Relaxed crystal structures

LiSbSeS (Cc), relaxed in HSE06:
{"group": "Cc", "cell": {"a": 12.516, "b": 5.807, "c": 5.821, "beta": 113.96}, "sites": [["Li", "4a", 0, 0.2038, 0], ["Sb", "4a", 0.2237, 0.2253, 0.748], ["Se", "4a", 0.259, 0.2284, 0.3241], ["S", "4a", 0.0174, 0.2264, 0.5838]]}

LiGaSeS (Pna21), relaxed in HSE06:
{"group": "Pna2_1", "cell": {"a": 6.828, "b": 8.071, "c": 6.351}, "sites": [["Li", "4a", 0.4014, 0.1329, 0.4936], ["Ga", "4a", 0.067, 0.1215, 0.0173], ["Se", "4a", 0.4018, 0.1326, 0.8967], ["S", "4a", 0.0636, 0.1152, 0.3789]]}

Zn4SeS3 (P-43m), relaxed in HSE06:
{"group": "P-43m", "cell": {"a": 5.493}, "sites": [["Zn", "4e", 0.2562, 0.2562, 0.2562], ["Se", "1a", 0, 0, 0], ["S", "3c", 0, 0.5, 0.5]]}

CsAlSeS (C2/c), relaxed in HSE06:
{"group": "C2/c", "cell": {"a": 10.989, "b": 10.989, "c": 16.543, "beta": 99.5}, "sites": [["Cs", "8f", 0.4652, 0.1876, 0.1119], ["Cs", "8f", 0.2146, 0.0611, 0.605], ["Al", "8f", 0.3973, 0.1908, 0.8252], ["Al", "8f", 0.1398, 0.0669, 0.3258], ["S", "4e", 0, 0.9454, 0.25], ["S", "4e", 0, 0.431, 0.25], ["Se", "8f", 0.2104, 0.4376, 0.0907], ["S", "8f", 0.2429, 0.1883, 0.2506], ["Se", "8f", 0.459, 0.3117, 0.5819]]}

Be2SeS (I-42d), relaxed in HSE06:
{"group": "I-42d", "cell": {"a": 5.001, "c": 9.988}, "sites": [["S", "4a", 0, 0, 0], ["Se", "4b", 0, 0, 0.5], ["Be", "8d", 0.2319, 0.25, 0.125]]}

Be5Se3S2 (Cmc21), relaxed in HSE06:
{"group": "Cmc2_1", "cell": {"a": 17.741, "b": 6.145, "c": 5.842}, "sites": [["Se", "4a", 0, 0.3313, 0], ["S", "8b", 0.0984, 0.8371, 0.0001], ["Se", "8b", 0.1992, 0.3315, 0.0014], ["Be", "4a", 0, 0.3223, 0.3829], ["Be", "8b", 0.0998, 0.845, 0.3645], ["Be", "8b", 0.1952, 0.3263, 0.3813]]}

Be5Se3S2 (Cmc21), relaxed in HSE06:
{"group": "Cmc2_1", "cell": {"a": 17.762, "b": 6.146, "c": 11.648}, "sites": [["Se", "4a", 0, 0, 0], ["S", "8b", 0.0984, 0.5001, -0.0004], ["Se", "8b", 0.1992, -0.0002, 0.0004], ["Be", "4a", 0, 0.9906, 0.1913], ["Be", "8b", 0.0998, 0.5101, 0.1814], ["Be", "8b", 0.195, 0.9942, 0.1901], ["Se", "4a", 0, 0.336, 0.2488], ["S", "8b", 0.0983, 0.8293, 0.2495], ["Se", "8b", 0.1994, 0.3362, 0.2495], ["Be", "4a", 0, 0.3433, 0.4397], ["Be", "8b", 0.0998, 0.8213, 0.4334], ["Be", "8b", 0.1954, 0.341, 0.4397]]}

Sr4SeS3 (Pm-3m), relaxed in HSE06:
{"group": "Pm-3m", "cell": {"a": 6.096}, "sites": [["Se", "1a", 0, 0, 0], ["S", "3c", 0, 0.5, 0.5], ["Sr", "1b", 0.5, 0.5, 0.5], ["Sr", "3d", 0.5, 0, 0]]}

Cs2Be3S4 (Ibam), relaxed in HSE06:
{"group": "Ibam", "cell": {"a": 5.355, "b": 10.554, "c": 13.818}, "sites": [["Cs", "8j", 0.2623, 0.3774, 0], ["Be", "4b", 0.5, 0, 0.25], ["Be", "8g", 0, 0.2351, 0.25], ["S", "16k", 0.2775, 0.1336, 0.1694]]}

BaAl2Se2S2 (Cccm), relaxed in HSE06:
{"group": "Cccm", "cell": {"a": 6.083, "b": 11.21, "c": 11.362}, "sites": [["Ba", "4a", 0, 0, 0.25], ["Al", "8l", 0.0089, 0.2568, 0], ["S", "8k", 0.25, 0.25, 0.1515], ["Se", "8l", 0.7594, 0.0889, 0]]}

BaAl2Se4 (Cccm), relaxed in HSE06:
{"group": "Cccm", "cell": {"a": 6.213, "b": 11.468, "c": 11.514}, "sites": [["Ba", "4a", 0, 0, 0.25], ["Al", "8l", 0.0006, 0.2575, 0], ["Se", "8k", 0.25, 0.25, 0.1589], ["Se", "8l", 0.7624, 0.091, 0]]}

BaAl2Se2S2 (F222), relaxed in HSE06:
{"group": "F222", "cell": {"a": 6.054, "b": 11.246, "c": 11.345}, "sites": [["Ba", "4a", 0, 0, 0], ["Al", "8j", 0.0081, 0.25, 0.25], ["S", "8h", 0.25, 0.25, 0.0982], ["Se", "8i", 0.25, 0.5886, 0.25]]}

BaAl2Se2S2 (C2), relaxed in HSE06:
{"group": "C2", "cell": {"a": 9.857, "b": 7.988, "c": 6.038, "beta": 125.91}, "sites": [["Ba", "2a", 0, 0, 0], ["Al", "2a", 0, 0.4941, 0], ["Al", "2b", 0, 0.4897, 0.5], ["Se", "4c", 0.1645, 0.6564, 0.4099], ["S", "4c", 0.8509, 0.3427, 0.1047]]}

SrAl2Se2S2 (C2), relaxed in HSE06:
{"group": "C2", "cell": {"a": 9.646, "b": 7.677, "c": 6.029, "beta": 127.28}, "sites": [["Sr", "2a", 0, 0, 0], ["Al", "2a", 0, 0.4934, 0], ["Al", "2b", 0, 0.4884, 0.5], ["Se", "4c", 0.1699, 0.663, 0.4173], ["S", "4c", 0.8439, 0.3363, 0.096]]}

BaAl2Se2S2 (Fddd), relaxed in HSE06:
{"group": "Fddd", "origin": 2, "cell": {"a": 22.673, "b": 21.548, "c": 12.471}, "sites": [["Ba", "8a", 0.125, 0.125, 0.125], ["Ba", "8b", 0.125, 0.125, 0.625], ["Ba", "16e", 0.3758, 0.125, 0.125], ["Al", "32h", -0.0004, 0.9852, 0.1266], ["Al", "32h", -0.0002, 0.0546, 0.4129], ["Se", "32h", 0.0791, -0.0005, 0.0009], ["Se", "32h", 0.0792, 0.0002, 0.4993], ["S", "32h", -0.0007, 0.0696, 0.2356], ["S", "32h", -0.0005, 0.9018, 0.2343]]}

BaAl2Se2S2 (Fddd), relaxed in HSE06:
{"group": "Fddd", "origin": 2, "cell": {"a": 22.66, "b": 21.554, "c": 12.648}, "sites": [["Ba", "8a", 0.125, 0.125, 0.125], ["Ba", "8b", 0.125, 0.125, 0.625], ["Ba", "16e", 0.376, 0.125, 0.125], ["Al", "32h", -0.0003, 0.9869, 0.1156], ["Al", "32h", -0.0001, 0.0502, 0.4198], ["S", "32h", 0.0756, -0.0003, 0.0006], ["S", "32h", 0.0757, 0, 0.4995], ["Se", "32h", -0.0005, 0.0731, 0.2366], ["Se", "32h", -0.0005, 0.9042, 0.2387]]}
